Relaxed structures: Fm-3m Ag(100) on I4/mmm BaO2(001)

9 cells of Ag(100) on 5 of BaO2(001), with [01-1] along [120]; the film is strained by −2.1% and −2.1% in the plane and +2.9% along its normal. The learned potential PET-MAD placed the film on the substrate, for up to three pairs of terminations. DFT then relaxed up to 6 Å on each side of the interface, with the rest of the substrate held and the rest of the film rigid, and the same atoms of each slab alone.

The interface (Ag54Ba30O60), relaxed in r2SCAN+rVV10:
144
Lattice="3.7904 7.5807 0 -7.5807 3.7904 0 0 0 44.8" pbc="T T F"
O -3.794 3.781 6.704
O -0.004 3.781 6.704
O -3.794 7.572 6.704
O -0.004 7.572 6.704
O 3.787 7.572 6.704
Ba -1.901 1.881 7.463
Ba -5.691 5.672 7.463
Ba -1.901 5.672 7.463
Ba 1.89 5.672 7.463
Ba -1.901 9.462 7.463
O -3.797 3.783 8.198
O -0.006 3.783 8.198
O -3.797 7.573 8.198
O -0.006 7.573 8.198
O 3.784 7.573 8.198
O -1.898 1.896 10.101
O -5.688 5.687 10.101
O -1.898 5.687 10.101
O 1.892 5.687 10.101
O -1.898 9.477 10.101
Ba -3.794 3.784 10.843
Ba -0.003 3.784 10.843
Ba -3.794 7.574 10.843
Ba -0.003 7.574 10.843
Ba 3.787 7.574 10.843
O -1.895 1.895 11.58
O -5.686 5.686 11.58
O -1.895 5.686 11.58
O 1.895 5.686 11.58
O -1.895 9.476 11.58
O 0 0 13.497
O -3.79 3.79 13.497
O 0 3.79 13.497
O -3.79 7.581 13.497
O 0 7.581 13.497
Ba -1.895 1.895 14.242
Ba -5.686 5.686 14.242
Ba -1.895 5.686 14.242
Ba 1.895 5.686 14.242
Ba -1.895 9.476 14.242
O 0 0 14.987
O -3.79 3.79 14.987
O 0 3.79 14.987
O -3.79 7.581 14.987
O 0 7.581 14.987
O -1.895 1.895 16.903
O -5.686 5.686 16.903
O -1.895 5.686 16.903
O 1.895 5.686 16.903
O -1.895 9.476 16.903
Ba 0 0 17.648
Ba -3.79 3.79 17.648
Ba 0 3.79 17.648
Ba -3.79 7.581 17.648
Ba 0 7.581 17.648
O -1.895 1.895 18.393
O -5.686 5.686 18.393
O -1.895 5.686 18.393
O 1.895 5.686 18.393
O -1.895 9.476 18.393
O 0 0 20.309
O -3.79 3.79 20.309
O 0 3.79 20.309
O -3.79 7.581 20.309
O 0 7.581 20.309
Ba -1.903 1.887 21.044
Ba -5.694 5.686 21.045
Ba -1.882 5.68 21.037
Ba -1.911 9.48 21.053
Ba 1.899 5.681 21.165
O -7.565 3.82 21.791
O -3.803 3.803 21.788
O -0.026 3.766 21.782
O -3.757 7.535 21.782
O -0.037 7.606 21.788
O -1.933 1.944 23.725
O -5.744 5.649 23.806
O 1.921 5.602 23.774
O -1.902 5.668 23.788
O -1.918 9.526 23.799
Ba -3.836 7.586 24.346
Ba -3.815 3.781 24.409
Ba 0.04 3.841 24.351
Ba 0.043 7.539 24.416
Ba 3.629 7.523 24.451
O -1.871 2.059 25.215
O -5.665 5.696 25.304
O -1.915 5.676 25.287
O -1.989 9.386 25.29
O 1.585 6.986 26.511
Ag 0.855 2.587 27.601
Ag -1.666 3.883 27.596
Ag 2.174 5.073 27.572
Ag -4.166 5.195 27.621
Ag -0.374 6.367 27.635
Ag 0.874 8.957 27.573
Ag -1.639 10.242 27.58
Ag -2.856 7.68 27.675
Ag 3.396 7.659 27.742
Ag -3.549 3.247 29.629
Ag -4.81 7.045 29.649
Ag -1.038 1.991 29.681
Ag -6.073 4.508 29.662
Ag 0.253 4.488 29.659
Ag -2.255 5.769 29.662
Ag 1.498 7.018 29.741
Ag -0.983 8.312 29.666
Ag -3.531 9.552 29.689
Ag -4.173 5.141 31.729
Ag 0.879 2.608 31.757
Ag -1.652 3.874 31.759
Ag 2.145 5.125 31.759
Ag -0.389 6.394 31.761
Ag -2.904 7.663 31.756
Ag 3.408 7.664 31.758
Ag 0.876 8.938 31.76
Ag -1.643 10.193 31.76
Ag -1.016 1.978 33.847
Ag -3.542 3.241 33.847
Ag -6.069 4.505 33.847
Ag 0.248 4.505 33.847
Ag -2.279 5.768 33.847
Ag -4.806 7.032 33.847
Ag 1.511 7.032 33.847
Ag -1.015 8.295 33.847
Ag -3.542 9.559 33.847
Ag 0.875 2.606 35.954
Ag -1.651 3.869 35.954
Ag -4.178 5.133 35.954
Ag 2.139 5.133 35.954
Ag -0.388 6.396 35.954
Ag -2.915 7.66 35.954
Ag 3.402 7.66 35.954
Ag 0.875 8.923 35.954
Ag -1.651 10.187 35.954
Ag -1.02 1.976 38.026
Ag -3.547 3.239 38.026
Ag -6.074 4.503 38.026
Ag 0.243 4.503 38.026
Ag -2.283 5.766 38.026
Ag -4.81 7.029 38.026
Ag 1.507 7.029 38.026
Ag -1.02 8.293 38.026
Ag -3.547 9.556 38.026

The strained slab of Fm-3m Ag(100) alone (Ag54), relaxed in r2SCAN+rVV10:
54
Lattice="3.7904 7.5807 0 -7.5807 3.7904 0 0 0 24" pbc="T T F"
Ag 0.866 2.6 6.819
Ag -1.661 3.863 6.819
Ag -4.188 5.127 6.819
Ag 2.129 5.127 6.819
Ag -0.398 6.39 6.819
Ag -2.925 7.653 6.819
Ag 3.393 7.653 6.819
Ag 0.866 8.917 6.819
Ag -1.661 10.18 6.819
Ag -1.029 1.968 8.859
Ag -3.556 3.231 8.859
Ag -6.083 4.495 8.859
Ag 0.234 4.495 8.859
Ag -2.293 5.758 8.859
Ag -4.82 7.021 8.859
Ag 1.498 7.021 8.859
Ag -1.029 8.285 8.859
Ag -3.556 9.548 8.859
Ag 0.867 2.599 10.941
Ag -1.66 3.863 10.941
Ag -4.187 5.126 10.941
Ag 2.13 5.126 10.941
Ag -0.397 6.39 10.941
Ag -2.924 7.653 10.941
Ag 3.393 7.653 10.941
Ag 0.867 8.916 10.941
Ag -1.66 10.18 10.941
Ag -1.028 1.968 13.05
Ag -3.555 3.231 13.05
Ag -6.082 4.495 13.05
Ag 0.235 4.495 13.05
Ag -2.292 5.758 13.05
Ag -4.818 7.021 13.05
Ag 1.499 7.021 13.05
Ag -1.028 8.285 13.05
Ag -3.555 9.548 13.05
Ag 0.863 2.596 15.157
Ag -1.664 3.859 15.157
Ag -4.191 5.123 15.157
Ag 2.126 5.123 15.157
Ag -0.401 6.386 15.157
Ag -2.927 7.65 15.157
Ag 3.39 7.65 15.157
Ag 0.863 8.913 15.157
Ag -1.664 10.177 15.157
Ag -1.033 1.966 17.228
Ag -3.559 3.229 17.228
Ag -6.086 4.492 17.228
Ag 0.231 4.492 17.228
Ag -2.296 5.756 17.228
Ag -4.823 7.019 17.228
Ag 1.494 7.019 17.228
Ag -1.032 8.283 17.228
Ag -3.559 9.546 17.228
